Relaxed point defects in ZnBeTe2 (P-4m2)

Each is one defect in a periodic cell, named by the atoms that it adds and removes. Nearby atoms may have rearranged, and its site needn't be the most stable one. Unless it was free, the lattice is the bulk crystal's, which may come from another functional.

Sb in place of one Be atom (Be23SbTe48Zn24, charge +1), relaxed in r2SCAN+rVV10:
96
Lattice="0 8.265 11.7972 8.265 -12.3975 0 8.265 12.3975 0" pbc="T T T"
Zn 12.388 0.001 0
Te 7.974 -10.327 1.361
Te 4.425 2.074 1.354
Te 8.264 -6.157 1.594
Te 4.129 -2.095 1.596
Te 8.262 -2.052 1.589
Te 12.395 -2.056 1.582
Te 8.307 2.07 1.576
Te 12.355 2.073 1.579
Te 4.137 6.233 1.592
Te 8.263 6.189 1.575
Te 12.399 6.192 1.574
Te 8.26 10.291 1.591
Be 6.185 -6.182 2.943
Be 10.333 -5.984 2.919
Be 6.204 -2.073 2.949
Be 10.329 -1.982 2.944
Be 10.329 6.125 2.927
Be 6.208 6.212 2.945
Be 10.324 10.123 2.917
Be 6.184 10.323 2.946
Be 6.292 2.066 2.966
Be 10.328 2.069 2.958
Be 14.364 2.072 2.972
Sb 2.071 2.07 3.058
Te 6.206 -4.129 4.311
Te 10.338 -3.995 4.319
Te 6.203 -0.002 4.302
Te 10.334 0.035 4.32
Te 14.464 -0.002 4.3
Te 6.202 4.137 4.29
Te 10.329 4.106 4.301
Te 14.459 4.143 4.295
Te 10.338 8.134 4.308
Te 6.201 8.268 4.31
Te 2.071 4.615 4.542
Te 10.334 11.915 4.543
Zn 8.266 -4.107 5.912
Zn 8.268 0.009 5.909
Zn 12.401 0.01 5.909
Zn 8.268 4.127 5.884
Zn 12.392 4.127 5.886
Zn 8.266 8.249 5.895
Zn 12.404 8.249 5.896
Zn 4.141 8.284 5.913
Zn 4.211 -0.061 5.97
Zn 4.217 4.196 5.965
Zn 16.451 4.199 5.958
Zn 8.188 12.342 5.969
Te 4.112 2.071 7.444
Te 8.285 14.477 7.446
Te 8.226 -6.151 7.536
Te 8.265 -2.052 7.505
Te 8.259 2.076 7.483
Te 12.397 2.078 7.485
Te 4.157 6.245 7.542
Te 8.269 6.181 7.476
Te 12.381 6.184 7.477
Te 4.132 10.345 7.501
Te 8.238 10.284 7.535
Te 12.426 10.278 7.539
Be 10.33 -2.056 8.846
Be 6.178 2.087 8.809
Be 10.325 2.084 8.837
Be 10.323 6.193 8.837
Be 6.213 14.49 8.806
Be 10.329 14.467 8.832
Be 6.217 -2.08 8.872
Be 2.055 6.202 8.852
Be 6.231 6.195 8.85
Be 14.415 6.2 8.852
Be 6.178 10.32 8.868
Be 10.329 10.324 8.86
Te 6.172 0.029 10.157
Te 10.332 0.015 10.194
Te 2.065 4.132 10.187
Te 6.204 4.128 10.189
Te 10.333 4.137 10.198
Te 14.461 4.135 10.188
Te 6.23 8.243 10.192
Te 14.437 8.247 10.199
Te 2.067 8.271 10.203
Te 10.335 8.254 10.197
Te 6.233 12.432 10.156
Te 10.331 12.403 10.186
Zn 8.237 0.123 11.718
Zn 4.158 8.151 11.727
Zn 4.163 12.522 11.712
Zn 8.246 20.549 11.734
Zn 4.136 4.118 11.77
Zn 8.265 4.16 11.782
Zn 12.4 4.153 11.781
Zn 8.277 8.264 11.793
Zn 8.269 12.402 11.779
Zn 12.396 12.402 11.779
Zn 8.26 16.51 11.77

Sb in place of one Be atom (Be11SbTe24Zn12, charge +2, atomic moments summing to 0.7 μB), relaxed in HSE06:
48
Lattice="-4.1325 -8.265 -5.8986 4.1325 -8.265 5.8986 -8.265 4.1325 5.8986" pbc="T T T"
Be -6.323 -6.219 -2.916
Te -2.101 -12.42 -1.626
Te -6.214 -8.269 -1.613
Te -6.19 -4.145 -1.642
Te -2.063 -8.547 -1.395
Te -2.065 -3.842 -1.394
Zn -8.267 -4.253 -0.077
Zn -8.262 -8.277 0.018
Zn -4.258 -8.269 0.09
Zn -4.253 -4.127 0.091
Te -0.319 -14.467 1.379
Te -7.94 -2.062 1.391
Te -4.147 -10.357 1.625
Te -0.006 -10.347 1.625
Te -8.252 -6.207 1.617
Te -4.126 -6.196 1.631
Te 0.007 -6.189 1.627
Te -4.088 -2.035 1.625
Te 0.017 -2.04 1.639
Be -6.209 -10.341 2.945
Be -2.086 -10.324 2.946
Be -10.312 -6.293 2.907
Sb -10.328 -2.063 2.928
Be -6.191 -6.198 2.956
Be -2.053 -6.184 2.955
Be -6.077 -2.06 3.023
Be -2.041 -2.079 2.978
Te -6.204 -12.403 4.269
Te -6.2 -8.271 4.266
Te -2.047 -8.256 4.256
Te 2.033 -8.244 4.271
Te -6.18 -4.135 4.287
Te -2.073 -4.135 4.287
Te -6.185 0.009 4.291
Zn -8.275 -8.152 5.8
Zn -4.123 -8.141 5.809
Zn -8.275 4.018 5.804
Zn -0.017 -8.255 5.897
Zn -4.12 -4.118 5.906
Zn -0.026 -4.132 5.896
Zn -8.135 -4.122 5.98
Zn -8.138 0.012 5.985
Te -4.146 -6.188 7.51
Te -0.055 -6.197 7.496
Te -4.129 -2.067 7.512
Be -2.093 -6.204 8.847
Be -6.204 -6.106 8.801
Be -6.179 -2.065 8.837

Sb in place of one Be atom (Be11SbTe24Zn12, charge +1), relaxed in HSE06:
48
Lattice="-4.1325 -8.265 -5.8986 4.1325 -8.265 5.8986 -8.265 4.1325 5.8986" pbc="T T T"
Be -6.353 -6.239 -2.961
Te -6.186 -4.18 -1.668
Te -2.103 -12.441 -1.647
Te -6.208 -8.275 -1.62
Te -2.065 -8.601 -1.392
Te -2.072 -3.805 -1.386
Zn -8.238 -4.238 -0.073
Zn -4.232 -8.29 0.072
Zn -4.24 -4.117 0.071
Te -0.408 -14.494 1.34
Te -7.837 -2.075 1.359
Te -4.159 -10.374 1.625
Te -0.002 -10.382 1.614
Te -8.247 -6.216 1.615
Te -4.125 -6.205 1.612
Te 0.006 -6.202 1.588
Te -4.049 -2.041 1.629
Te 0.042 -2.043 1.636
Be -2.082 -10.352 2.932
Be -10.308 -6.301 2.918
Be -2.043 -6.195 2.927
Sb -10.324 -2.071 2.885
Be -6.21 -10.362 2.955
Be -6.183 -6.213 2.954
Be -6.044 -2.066 2.999
Be -2.01 -2.082 2.966
Te -2.04 -8.264 4.225
Te 2.023 -8.243 4.242
Te -6.207 -12.419 4.288
Te -6.196 -8.288 4.277
Te -6.179 -4.144 4.282
Te -2.064 -4.148 4.274
Te -6.192 -0.005 4.293
Zn -8.296 -8.204 5.803
Zn -4.095 -8.186 5.814
Zn -0.018 -8.271 5.886
Zn -4.116 -4.144 5.897
Zn -0.019 -4.149 5.891
Zn -4.126 -0.019 5.907
Zn -8.165 -4.164 5.96
Zn -8.174 0.021 5.965
Te -4.167 -6.209 7.505
Te -0.111 -6.213 7.489
Te -4.124 -2.085 7.501
Be -2.12 -6.216 8.849
Be -6.224 -6.121 8.809
Be -6.19 -2.075 8.817
Zn -4.173 -4.242 11.701

Sb in place of one Be atom (Be11SbTe24Zn12, atomic moments summing to 0.5 μB), relaxed in HSE06:
48
Lattice="-4.1325 -8.265 -5.8986 4.1325 -8.265 5.8986 -8.265 4.1325 5.8986" pbc="T T T"
Be -6.414 -6.2 -2.925
Te -2.118 -12.478 -1.655
Te -6.217 -8.255 -1.601
Te -6.196 -4.155 -1.639
Te -2.063 -4.088 -1.629
Te -2.069 -8.657 -1.336
Zn -0.059 -12.325 -0.075
Zn -8.253 -8.237 0.048
Zn -8.225 -4.134 -0.001
Zn -4.1 -4.106 -0.033
Zn -0.031 -4.088 -0.028
Zn -4.242 -8.254 0.094
Te -0.544 -14.446 1.356
Te -7.676 -1.987 1.388
Te -4.176 -10.356 1.642
Te -0.021 -10.358 1.615
Te -4.123 -6.159 1.615
Te 0.006 -6.16 1.571
Te -3.97 -2.053 1.613
Te 0.055 -2.037 1.609
Te -8.235 -6.171 1.654
Sb -10.311 -2.684 2.419
Be -2.092 -10.341 2.945
Be -10.317 -6.323 2.944
Be -2.034 -6.179 2.917
Be 2.016 -10.353 2.965
Be -6.217 -10.35 2.995
Be -6.166 -6.188 2.98
Be -1.966 -2.06 2.963
Be -5.939 -2.02 3.02
Te 1.995 -8.292 4.226
Te -2.048 -8.234 4.223
Te -6.22 -12.385 4.345
Te -6.194 -8.267 4.319
Te -6.153 -4.11 4.301
Te -2.055 -4.129 4.281
Te -6.174 0.025 4.336
Zn 4.037 -8.311 5.83
Zn -0.023 -8.262 5.898
Zn -4.078 -8.146 5.851
Zn -4.1 -4.121 5.923
Zn -0.016 -4.147 5.911
Zn -8.159 -4.13 5.965
Te -4.185 -6.173 7.536
Te -0.166 -6.201 7.519
Te -4.125 -2.058 7.524
Be -6.211 -2.113 8.821
Be -2.151 -6.189 8.892

Sb in place of one Be atom (Be11SbTe24Zn12, charge -1), relaxed in HSE06:
48
Lattice="-4.1325 -8.265 -5.8986 4.1325 -8.265 5.8986 -8.265 4.1325 5.8986" pbc="T T T"
Be -6.355 -6.159 -2.916
Te -2.102 -12.502 -1.621
Te -6.181 -8.244 -1.605
Te -6.382 -4.169 -1.565
Te -2.04 -8.608 -1.452
Te -2.152 -3.953 -1.541
Zn -0.036 -12.391 -0.029
Zn -8.241 -8.257 0
Zn -4.243 -4.023 -0.047
Zn -0.092 -4.045 -0.035
Zn -4.179 -8.227 0.057
Zn -8.863 -4.096 0.422
Te -7.372 -2.014 1.215
Te -0.404 -14.502 1.429
Te 0.009 -6.155 1.531
Te -0.04 -10.374 1.616
Te -4.161 -10.34 1.611
Te -4.111 -6.133 1.592
Te 0.115 -2.031 1.617
Te -8.196 -6.271 1.682
Te -3.917 -2.029 1.675
Sb -10.074 -2.625 2.318
Be -6.217 -10.349 2.949
Be -2.02 -6.175 2.889
Be -2.104 -10.406 2.979
Be 1.988 -10.313 2.987
Be -10.268 -6.368 2.966
Be -6.128 -6.207 2.986
Be -1.897 -2.049 2.972
Be -5.909 -1.979 3.06
Te -6.285 -12.418 4.229
Te -2.051 -8.229 4.19
Te 1.971 -8.246 4.217
Te -6.185 -8.299 4.324
Te -6.15 -4.114 4.298
Te -2.04 -4.134 4.278
Te -6.2 0.048 4.349
Zn 4.026 -8.313 5.804
Zn -0.041 -8.286 5.896
Zn -4.068 -8.182 5.861
Zn -8.189 -4.159 5.946
Zn -4.098 -4.153 5.913
Zn -0.015 -4.159 5.921
Te -4.207 -6.2 7.525
Te -0.122 -6.221 7.508
Te -4.132 -2.068 7.491
Be -2.146 -6.221 8.834
Be -6.22 -2.094 8.803

Sb in place of one Be atom (Be11SbTe24Zn12, charge -2, atomic moments summing to 0.5 μB), relaxed in HSE06:
48
Lattice="-4.1325 -8.265 -5.8986 4.1325 -8.265 5.8986 -8.265 4.1325 5.8986" pbc="T T T"
Be -6.412 -6.222 -2.924
Te -2.125 -12.43 -1.635
Te -2.053 -8.303 -1.612
Te -6.363 -4.193 -1.582
Te -2.155 -4.071 -1.569
Te -6.181 -8.253 -1.534
Zn -0.091 -12.436 0
Zn -4.063 -8.259 0.021
Zn -0.052 -8.311 0.008
Zn -4.205 -4.052 -0.002
Zn -0.12 -4.069 0.005
Zn -8.249 -8.224 0.069
Zn -8.586 -4.054 0.162
Te -6.971 -2.035 1.208
Te -0.409 -14.499 1.516
Te -4.189 -10.351 1.619
Te -0.071 -10.377 1.623
Te -4.128 -6.164 1.607
Te -0.022 -6.19 1.562
Sb -9.777 -2.158 1.621
Te 0.139 -2.026 1.629
Te -8.218 -6.176 1.675
Te -3.79 -2.048 1.725
Be -6.268 -10.38 2.937
Be -2.052 -6.206 2.921
Be 2.005 -6.215 2.934
Be -2.135 -10.376 2.986
Be 1.957 -10.351 3.016
Be -10.263 -6.208 3.028
Be -6.157 -6.193 2.974
Be -1.815 -2.047 3.046
Be -5.772 -2.017 3.192
Te -6.346 -12.469 4.196
Te 1.941 -8.263 4.248
Te -2.166 -8.238 4.24
Te -6.272 -8.301 4.268
Te -2.044 -4.158 4.32
Te -6.16 -4.149 4.357
Te -6.199 0.035 4.404
Zn -0.112 -8.333 5.9
Zn 4.006 -8.27 5.851
Zn -4.113 -4.211 5.95
Zn -0.007 -4.181 5.948
Zn -4.318 -8.38 6.035
Te -4.254 -6.275 7.542
Te -0.173 -6.264 7.517
Te -4.181 -2.089 7.497
Be -2.202 -6.27 8.834

Sb in place of one Be atom (Be11SbTe24Zn12, charge -3), relaxed in HSE06:
48
Lattice="-4.1325 -8.265 -5.8986 4.1325 -8.265 5.8986 -8.265 4.1325 5.8986" pbc="T T T"
Be -6.364 -6.222 -2.951
Te -2.128 -12.444 -1.629
Te -2.081 -8.336 -1.565
Te -6.367 -4.181 -1.595
Te -2.178 -4.07 -1.563
Te -6.167 -8.236 -1.503
Zn -0.073 -12.46 -0.002
Zn -0.063 -8.32 0.009
Zn -0.133 -4.072 0.005
Zn -4.225 -3.996 0.026
Zn -8.604 -3.924 0.018
Zn -4.062 -8.285 0.063
Zn -8.263 -8.18 0.084
Te -6.736 -1.991 1.257
Te -0.278 -14.488 1.582
Te -4.228 -10.384 1.634
Te -0.066 -10.383 1.625
Te -0.05 -6.197 1.575
Te -8.253 -6.072 1.596
Te -4.149 -6.141 1.589
Sb -9.487 -2.072 1.589
Te 0.176 -2.028 1.637
Te -3.652 -2.067 1.808
Be -6.334 -10.375 2.918
Be -2.094 -6.211 2.923
Be -6.218 -6.133 2.891
Be -2.15 -10.375 2.972
Be 1.975 -10.349 3.021
Be -10.235 -6.204 3.037
Be 1.976 -6.237 2.956
Be -1.712 -2.048 3.122
Be -5.648 -2.055 3.251
Te -6.377 -8.221 4.119
Te -6.42 -12.483 4.157
Te -2.244 -8.251 4.226
Te 1.886 -8.275 4.293
Te -6.162 -4.165 4.37
Te -2.035 -4.18 4.353
Te -6.2 0.021 4.412
Zn -4.498 -8.462 5.925
Zn 3.979 -8.239 5.879
Zn -0.245 -8.42 5.963
Zn -4.124 -4.246 5.968
Zn 0.003 -4.224 5.969
Te -4.26 -6.334 7.499
Te -0.162 -6.306 7.533
Te -4.234 -2.089 7.469
Be -2.228 -6.299 8.817

Sb in place of one Be atom (Be11SbTe24Zn12, charge +3), relaxed in HSE06:
48
Lattice="-4.1325 -8.265 -5.8986 4.1325 -8.265 5.8986 -8.265 4.1325 5.8986" pbc="T T T"
Be -6.311 -6.214 -2.875
Te -2.103 -12.405 -1.618
Te -6.215 -8.277 -1.613
Te -6.196 -4.124 -1.629
Te -2.061 -8.468 -1.424
Te -2.06 -3.92 -1.42
Zn -8.291 -4.28 -0.089
Zn -4.283 -8.256 0.103
Zn -4.274 -4.148 0.104
Te -0.246 -14.461 1.409
Te -8.022 -2.062 1.414
Te -4.133 -10.352 1.613
Te -0.017 -10.333 1.621
Te -8.256 -6.21 1.612
Te -4.128 -6.199 1.646
Te -0.009 -2.051 1.625
Te -4.112 -2.043 1.61
Te 0.005 -6.189 1.657
Be -6.206 -10.334 2.924
Be -2.091 -10.311 2.949
Be -10.317 -6.293 2.879
Sb -10.331 -2.063 2.926
Be -6.199 -6.197 2.954
Be -2.062 -6.185 2.977
Be -6.09 -2.072 3.042
Be -2.065 -2.088 2.983
Te -6.2 -12.402 4.243
Te -6.206 -8.272 4.25
Te -2.05 -8.264 4.276
Te 2.036 -8.261 4.28
Te -6.181 -4.143 4.288
Te -2.077 -4.135 4.294
Te -6.176 0.007 4.279
Zn -8.264 -8.121 5.785
Zn -4.146 -8.109 5.789
Zn -8.255 3.996 5.787
Zn -0.015 -8.255 5.9
Zn -4.12 -4.111 5.909
Zn -0.032 -4.129 5.896
Zn -4.13 -0.02 5.919
Zn -8.104 -4.095 5.996
Zn -8.097 -0.015 5.996
Te -4.129 -6.187 7.508
Te -0.008 -6.197 7.491
Te -4.133 -2.066 7.514
Be -2.071 -6.208 8.839
Be -6.191 -6.109 8.777
Be -6.169 -2.064 8.845

Fe in place of one Be atom (Be11FeTe24Zn12, atomic moments summing to 3.6 μB), loosely relaxed in r2SCAN+rVV10:
48
Lattice="-4.1325 -8.265 -5.8986 4.1325 -8.265 5.8986 -8.265 4.1325 5.8986" pbc="T T T"
Be -6.266 -6.2 -2.953
Te -2.089 -12.424 -1.603
Te -6.203 -8.262 -1.599
Te -6.199 -4.135 -1.606
Te -2.068 -8.406 -1.53
Te -2.069 -3.989 -1.532
Zn -8.255 -8.269 0.011
Zn -4.161 -8.275 0.014
Zn -8.253 -4.156 -0.004
Zn -4.158 -4.122 0.021
Te -0.149 -14.468 1.524
Te -8.111 -2.06 1.537
Te -4.147 -10.335 1.602
Te -0.003 -10.344 1.593
Te -8.255 -6.206 1.602
Te -4.128 -6.202 1.588
Te 0.001 -6.188 1.57
Te -4.095 -2.057 1.597
Te 0.011 -2.046 1.603
Be -2.071 -10.333 2.944
Be 2.056 -10.277 2.945
Be -10.326 -6.253 2.948
Be -2.055 -6.194 2.934
Fe -10.333 -2.067 2.944
Be -6.201 -10.337 2.964
Be -6.185 -6.201 2.957
Be -6.124 -2.059 2.966
Be -2.045 -2.065 2.957
Te -6.2 -12.397 4.317
Te -6.192 -8.267 4.312
Te -2.058 -8.258 4.28
Te 2.043 -8.238 4.293
Te -6.19 -4.132 4.308
Te -2.066 -4.135 4.295
Te -6.194 0.005 4.319
Zn -8.282 -8.25 5.869
Zn -0.014 -8.264 5.901
Zn -4.106 -8.236 5.885
Zn -8.243 -4.147 5.915
Zn -4.124 -4.137 5.903
Zn -0.018 -4.131 5.902
Zn -8.248 0.034 5.915
Te -4.137 -6.19 7.5
Te -0.047 -6.197 7.485
Te -4.128 -2.071 7.494
Be -6.204 -2.066 8.832
Be -2.08 -6.198 8.864
Zn -4.153 -4.151 11.765

Fe in place of one Be atom (Be11FeTe24Zn12, charge +2, atomic moments summing to 3.7 μB), loosely relaxed in r2SCAN+rVV10:
48
Lattice="-4.1325 -8.265 -5.8986 4.1325 -8.265 5.8986 -8.265 4.1325 5.8986" pbc="T T T"
Be -6.268 -6.204 -2.928
Te -2.09 -12.414 -1.596
Te -6.21 -8.271 -1.605
Te -6.201 -4.129 -1.611
Te -2.084 -8.381 -1.513
Te -2.075 -4.022 -1.519
Zn -4.212 -8.265 0.036
Zn -8.263 -4.179 -0.026
Zn -4.202 -4.128 0.036
Te -0.106 -14.459 1.54
Te -4.138 -10.342 1.593
Te -0.005 -10.338 1.604
Te -8.25 -6.204 1.605
Te -4.129 -6.195 1.602
Te 0 -6.204 1.603
Te -8.149 -2.059 1.555
Te -4.116 -2.057 1.597
Te -0.005 -2.056 1.61
Be -2.08 -10.326 2.944
Be -10.321 -6.252 2.898
Be -6.197 -10.33 2.954
Be -6.191 -6.196 2.961
Be -2.066 -6.195 2.955
Fe -10.329 -2.07 2.951
Be -6.128 -2.055 3
Be -2.068 -2.078 2.963
Te -6.194 -12.386 4.308
Te -6.191 -8.267 4.305
Te -2.047 -8.268 4.285
Te 2.045 -8.251 4.304
Te -6.183 -4.134 4.312
Te -2.072 -4.135 4.299
Te -6.19 0.018 4.316
Zn -8.269 -8.207 5.827
Zn -0.016 -8.265 5.902
Zn -4.11 -8.208 5.852
Zn -8.214 -4.132 5.905
Zn -4.123 -4.127 5.903
Zn -0.024 -4.136 5.895
Zn -8.216 0.001 5.918
Zn -4.129 -0.01 5.907
Te -4.12 -6.192 7.503
Te -0.021 -6.197 7.484
Te -4.122 -2.065 7.504
Be -6.188 -6.146 8.796
Be -6.186 -2.071 8.814
Be -2.063 -6.191 8.863
Zn -4.14 -4.185 11.735

Fe in place of one Be atom (Be11FeTe24Zn12, charge -2, atomic moments summing to 2.5 μB), relaxed in r2SCAN+rVV10:
48
Lattice="-4.1325 -8.265 -5.8986 4.1325 -8.265 5.8986 -8.265 4.1325 5.8986" pbc="T T T"
Be -6.225 -6.209 -2.983
Be -2.069 -10.341 -2.93
Te -2.099 -12.409 -1.632
Te -2.058 -8.351 -1.551
Te -6.191 -8.256 -1.59
Te -6.17 -4.158 -1.626
Te -2.061 -4.037 -1.556
Zn -0.041 -12.404 -0.028
Zn -8.256 -8.259 0.013
Zn -4.102 -8.283 0.011
Zn -0.018 -8.301 0.016
Zn -8.209 -4.127 -0.006
Zn -4.104 -4.11 0.004
Zn -0.026 -4.078 0.016
Te -0.106 -14.459 1.522
Te -8.147 -2.07 1.548
Te 0.01 -10.362 1.602
Te -4.152 -10.342 1.63
Te -8.259 -6.192 1.607
Te -4.123 -6.195 1.592
Te -0.005 -6.189 1.558
Te -4.109 -2.05 1.617
Te 0.012 -2.024 1.61
Be -2.053 -10.35 2.946
Be -2.047 -6.19 2.926
Be 2.041 -6.199 2.926
Fe -10.336 -2.064 2.93
Be -6.206 -10.346 2.991
Be 2.054 -10.313 2.968
Be -6.184 -6.201 2.957
Be -6.164 -2.056 2.957
Be -2.044 -2.049 2.958
Te -6.195 -12.411 4.333
Te -6.193 -8.265 4.315
Te -2.06 -8.256 4.257
Te 2.034 -8.248 4.271
Te -6.206 -4.131 4.31
Te -2.079 -4.128 4.294
Te -6.21 0.005 4.325
Zn -4.094 -8.288 5.89
Zn -0.022 -8.266 5.897
Zn 4.09 -8.248 5.877
Zn -4.137 -4.143 5.908
Zn -0.016 -4.125 5.904
Te -4.141 -6.213 7.497
Te -0.044 -6.197 7.495
Te -4.126 -2.067 7.507
Be -2.088 -6.2 8.867

Fe in place of one Be atom (Be11FeTe24Zn12, charge -1, atomic moments summing to 2.8 μB), loosely relaxed in r2SCAN+rVV10:
48
Lattice="-4.1325 -8.265 -5.8986 4.1325 -8.265 5.8986 -8.265 4.1325 5.8986" pbc="T T T"
Be -6.236 -6.204 -2.981
Be -2.059 -10.36 -2.926
Te -2.096 -12.417 -1.611
Te -6.196 -8.257 -1.592
Te -6.182 -4.148 -1.615
Te -2.062 -8.373 -1.545
Te -2.059 -4.024 -1.542
Zn -0.037 -12.411 -0.014
Zn -8.256 -8.262 0.008
Zn -4.113 -8.28 -0.001
Zn -0.01 -8.297 0.006
Zn -8.224 -4.122 -0.002
Zn -4.116 -4.099 0
Zn -0.01 -4.085 0.015
Te -0.111 -14.46 1.538
Te -8.142 -2.064 1.542
Te -4.15 -10.339 1.606
Te 0.004 -10.348 1.598
Te -8.257 -6.198 1.599
Te -4.132 -6.192 1.576
Te -0.002 -6.195 1.566
Te -4.103 -2.052 1.609
Te 0.019 -2.038 1.612
Be -2.064 -10.344 2.943
Be -2.058 -6.196 2.923
Be 2.052 -6.199 2.934
Fe -10.324 -2.067 2.947
Be -6.155 -2.056 2.945
Be -6.201 -10.342 2.976
Be 2.053 -10.305 2.972
Be -6.185 -6.203 2.955
Be -2.042 -2.053 2.955
Te -6.207 -12.401 4.333
Te -6.201 -8.267 4.318
Te -2.056 -8.258 4.273
Te 2.035 -8.244 4.284
Te -6.194 -4.13 4.307
Te -2.068 -4.133 4.29
Te -6.199 0.006 4.32
Zn -4.105 -8.274 5.897
Zn -0.015 -8.269 5.899
Zn 4.088 -8.248 5.893
Zn -4.129 -4.146 5.899
Zn -0.016 -4.132 5.901
Te -4.145 -6.199 7.497
Te -0.048 -6.2 7.487
Te -4.129 -2.074 7.493
Be -2.088 -6.194 8.865

Fe in place of one Be atom (Be11FeTe24Zn12, charge +1, atomic moments summing to 4.4 μB), loosely relaxed in r2SCAN+rVV10:
48
Lattice="-4.1325 -8.265 -5.8986 4.1325 -8.265 5.8986 -8.265 4.1325 5.8986" pbc="T T T"
Be -6.265 -6.201 -2.926
Te -2.091 -12.415 -1.603
Te -6.203 -8.267 -1.599
Te -6.2 -4.128 -1.603
Te -2.064 -8.385 -1.533
Te -2.068 -4.017 -1.539
Zn -8.259 -8.275 0.01
Zn -4.179 -8.273 0.03
Zn -8.266 -4.181 -0.019
Zn -4.178 -4.123 0.033
Te -0.116 -14.459 1.533
Te -8.144 -2.058 1.535
Te -4.139 -10.341 1.595
Te -0.008 -10.335 1.6
Te -8.254 -6.21 1.601
Te -4.126 -6.197 1.589
Te -0.005 -6.198 1.591
Te -4.114 -2.056 1.598
Te -0.005 -2.056 1.602
Be -6.198 -10.331 2.95
Be -2.077 -10.327 2.947
Be -10.328 -6.256 2.919
Be -2.063 -6.194 2.95
Fe -10.329 -2.07 2.942
Be -6.185 -6.201 2.954
Be -6.129 -2.061 2.992
Be -2.06 -2.072 2.964
Te -6.201 -12.388 4.307
Te -6.204 -8.268 4.304
Te -2.049 -8.264 4.288
Te 2.046 -8.246 4.295
Te -6.187 -4.139 4.306
Te -2.069 -4.135 4.298
Te -6.194 0.012 4.312
Zn -0.011 -8.262 5.905
Zn -8.281 -8.215 5.855
Zn -4.118 -8.209 5.857
Zn -8.214 -4.136 5.929
Zn -4.121 -4.131 5.905
Zn -0.021 -4.134 5.901
Zn -8.226 0.009 5.929
Te -4.127 -6.192 7.497
Te -0.025 -6.197 7.487
Te -4.129 -2.069 7.495
Be -6.198 -6.142 8.816
Be -6.196 -2.065 8.828
Be -2.067 -6.194 8.859
Zn -4.147 -4.174 11.755

Fe in place of one Be atom (Be11FeTe24Zn12, charge +1, atomic moments summing to 4.4 μB), loosely relaxed in HSE06:
48
Lattice="-4.1325 -8.265 -5.8986 4.1325 -8.265 5.8986 -8.265 4.1325 5.8986" pbc="T T T"
Be -6.271 -6.208 -2.926
Te -2.084 -12.415 -1.616
Te -6.213 -8.27 -1.611
Te -6.2 -4.135 -1.625
Te -2.068 -8.397 -1.542
Te -2.073 -4.002 -1.541
Zn -8.263 -8.27 0.013
Zn -4.189 -8.273 0.039
Zn -8.266 -4.178 -0.029
Zn -4.19 -4.13 0.046
Te -0.128 -14.459 1.544
Te -4.14 -10.339 1.623
Te -0.008 -10.346 1.61
Te -8.257 -6.198 1.609
Te -4.128 -6.204 1.619
Te 0.004 -6.193 1.603
Te -8.134 -2.063 1.551
Te -4.106 -2.05 1.618
Te 0.002 -2.053 1.616
Be -10.323 -6.262 2.915
Be -2.056 -6.193 2.948
Fe -10.329 -2.067 2.941
Be -6.204 -10.334 2.952
Be -2.075 -10.326 2.952
Be -6.194 -6.198 2.953
Be -6.124 -2.06 2.99
Be -2.052 -2.074 2.964
Te -6.197 -12.396 4.283
Te -6.187 -8.266 4.278
Te -2.07 -8.259 4.274
Te 2.052 -8.251 4.28
Te -6.188 -4.134 4.285
Te -2.073 -4.136 4.285
Te -6.188 0.007 4.295
Zn -8.265 -8.22 5.846
Zn -0.012 -8.258 5.9
Zn -4.128 -8.208 5.866
Zn -8.209 -4.134 5.926
Zn -4.126 -4.121 5.901
Zn -0.017 -4.13 5.902
Zn -8.214 0.009 5.929
Te -4.132 -6.187 7.508
Te -0.032 -6.195 7.508
Te -4.133 -2.066 7.511
Be -6.198 -6.14 8.811
Be -6.192 -2.067 8.835
Be -2.076 -6.2 8.857
Zn -4.135 -4.177 11.751

Fe in place of one Be atom (Be11FeTe24Zn12, atomic moments summing to 3.7 μB), loosely relaxed in HSE06:
48
Lattice="-4.1325 -8.265 -5.8986 4.1325 -8.265 5.8986 -8.265 4.1325 5.8986" pbc="T T T"
Be -6.275 -6.21 -2.96
Te -2.084 -12.425 -1.627
Te -6.212 -8.264 -1.608
Te -6.2 -4.149 -1.631
Te -2.068 -8.435 -1.521
Te -2.066 -3.96 -1.524
Zn -0.023 -12.373 -0.03
Zn -8.262 -8.263 0.013
Zn -4.162 -8.286 0.026
Zn -8.247 -4.155 -0.013
Zn -4.164 -4.11 0.023
Te -0.175 -14.461 1.52
Te -8.079 -2.054 1.524
Te -4.147 -10.352 1.626
Te -0.005 -10.341 1.614
Te -8.254 -6.201 1.616
Te -4.128 -6.194 1.602
Te 0.001 -6.197 1.588
Te 0.022 -2.055 1.62
Te -4.093 -2.045 1.626
Be 2.054 -10.274 2.944
Be -10.32 -6.257 2.95
Be -2.054 -6.192 2.934
Fe -10.325 -2.065 2.942
Be -6.202 -10.339 2.966
Be -2.071 -10.336 2.951
Be -6.186 -6.206 2.956
Be -6.124 -2.06 2.969
Be -2.037 -2.063 2.956
Te -6.204 -12.396 4.307
Te -6.2 -8.27 4.297
Te -2.057 -8.254 4.262
Te 2.045 -8.239 4.266
Te -6.181 -4.137 4.286
Te -2.07 -4.132 4.279
Te -6.188 0.007 4.295
Zn -0.007 -8.26 5.896
Zn 4.104 -8.287 5.871
Zn -4.111 -8.232 5.875
Zn -8.233 -4.15 5.915
Zn -4.125 -4.128 5.904
Zn -0.01 -4.136 5.897
Zn -8.239 0.023 5.919
Te -4.147 -6.191 7.51
Te -0.061 -6.198 7.508
Te -4.128 -2.063 7.514
Be -6.203 -2.066 8.832
Be -2.094 -6.193 8.863
